Relaxed structures: Y6Ru5Ag

The outermost plane of Ru on both faces of a (001) film of Y6Ru5Ag was replaced by Fe, Rh or Os. The film has 12 atoms in its cell. They relaxed, at the in-plane lattice that an earlier step gave it.

A (001) film of Y6Ru5Ag, about 7 Å thick ({110} on the underlying cubic axes), relaxed in PBEsol:
12
Lattice="6.7999 0 0 0 4.7979 0 0 0 17.8894" pbc="T T F"
Y 1.737 0 6.433
Y 5.063 0 6.433
Ru 3.4 2.399 6.736
Ru 0 2.399 6.754
Ag 0 0 8.945
Ru 3.4 0 8.945
Y 1.747 2.399 8.945
Y 5.053 2.399 8.945
Ru 0 2.399 11.135
Ru 3.4 2.399 11.153
Y 1.737 0 11.457
Y 5.063 0 11.457

A (001) film of Y6Ru5Ag, about 7 Å thick ({110} on the underlying cubic axes), relaxed in r2SCAN:
12
Lattice="6.7999 0 0 0 4.7979 0 0 0 17.8894" pbc="T T F"
Y 1.731 0 6.384
Y 5.069 0 6.384
Ru 0 2.399 6.687
Ru 3.4 2.399 6.671
Ag 0 0 8.945
Ru 3.4 0 8.945
Y 1.748 2.399 8.945
Y 5.052 2.399 8.945
Ru 0 2.399 11.203
Ru 3.4 2.399 11.219
Y 1.731 0 11.505
Y 5.069 0 11.505

A (001) film of Y6Ru5Ag, about 7 Å thick ({110} on the underlying cubic axes), with Fe for the outermost Ru, spin-polarized, relaxed in PBEsol:
12
Lattice="6.7999 0 0 0 4.7979 0 0 0 18.024" pbc="T T F"
Y 1.755 0 6.523
Y 5.045 0 6.523
Fe 0 2.399 6.848
Fe 3.4 2.399 6.856
Ag 0 0 9.012
Ru 3.4 0 9.012
Y 1.754 2.399 9.012
Y 5.046 2.399 9.012
Fe 0 2.399 11.176
Fe 3.4 2.399 11.168
Y 1.755 0 11.501
Y 5.045 0 11.501

A (001) film of Y6Ru5Ag, about 7 Å thick ({110} on the underlying cubic axes), with Fe for the outermost Ru, spin-polarized, relaxed in r2SCAN:
12
Lattice="6.7999 0 0 0 4.7979 0 0 0 18.024" pbc="T T F"
Y 1.752 0 6.419
Y 5.048 0 6.419
Fe 3.4 2.399 6.707
Fe 0 2.399 6.75
Ag 0 0 9.012
Ru 3.4 0 9.012
Y 1.774 2.399 9.012
Y 5.026 2.399 9.012
Fe 0 2.399 11.274
Fe 3.4 2.399 11.317
Y 1.752 0 11.605
Y 5.048 0 11.605

A (001) film of Y6Ru5Ag, about 7 Å thick ({110} on the underlying cubic axes), with Rh for the outermost Ru, relaxed in PBEsol:
12
Lattice="6.7999 0 0 0 4.7979 0 0 0 18.024" pbc="T T F"
Y 1.75 0 6.501
Y 5.05 0 6.501
Rh 0 2.399 6.822
Rh 3.4 2.399 6.786
Ag 0 0 9.012
Ru 3.4 0 9.012
Y 1.759 2.399 9.012
Y 5.041 2.399 9.012
Rh 0 2.399 11.202
Rh 3.4 2.399 11.238
Y 1.75 0 11.523
Y 5.05 0 11.523

A (001) film of Y6Ru5Ag, about 7 Å thick ({110} on the underlying cubic axes), with Rh for the outermost Ru, relaxed in r2SCAN:
12
Lattice="6.7999 0 0 0 4.7979 0 0 0 18.024" pbc="T T F"
Y 1.748 0 6.448
Y 5.052 0 6.448
Rh 3.4 2.399 6.743
Rh 0 2.399 6.779
Ag 0 0 9.012
Ru 3.4 0 9.012
Y 1.763 2.399 9.012
Y 5.037 2.399 9.012
Rh 0 2.399 11.245
Rh 3.4 2.399 11.281
Y 1.748 0 11.576
Y 5.052 0 11.576

A (001) film of Y6Ru5Ag, about 7 Å thick ({110} on the underlying cubic axes), with Os for the outermost Ru, relaxed in PBEsol:
12
Lattice="6.7999 0 0 0 4.7979 0 0 0 18.024" pbc="T T F"
Y 1.734 0 6.48
Y 5.066 0 6.48
Os 0 2.399 6.765
Os 3.4 2.399 6.77
Ag 0 0 9.012
Ru 3.4 0 9.012
Y 1.734 2.399 9.012
Y 5.066 2.399 9.012
Os 0 2.399 11.259
Os 3.4 2.399 11.254
Y 1.734 0 11.545
Y 5.066 0 11.545

A (001) film of Y6Ru5Ag, about 7 Å thick ({110} on the underlying cubic axes), with Os for the outermost Ru, relaxed in r2SCAN:
12
Lattice="6.7999 0 0 0 4.7979 0 0 0 18.024" pbc="T T F"
Y 1.729 0 6.43
Y 5.071 0 6.43
Os 0 2.399 6.712
Os 3.4 2.399 6.718
Ag 0 0 9.012
Ru 3.4 0 9.012
Y 1.739 2.399 9.012
Y 5.061 2.399 9.012
Os 0 2.399 11.312
Os 3.4 2.399 11.306
Y 1.729 0 11.594
Y 5.071 0 11.594
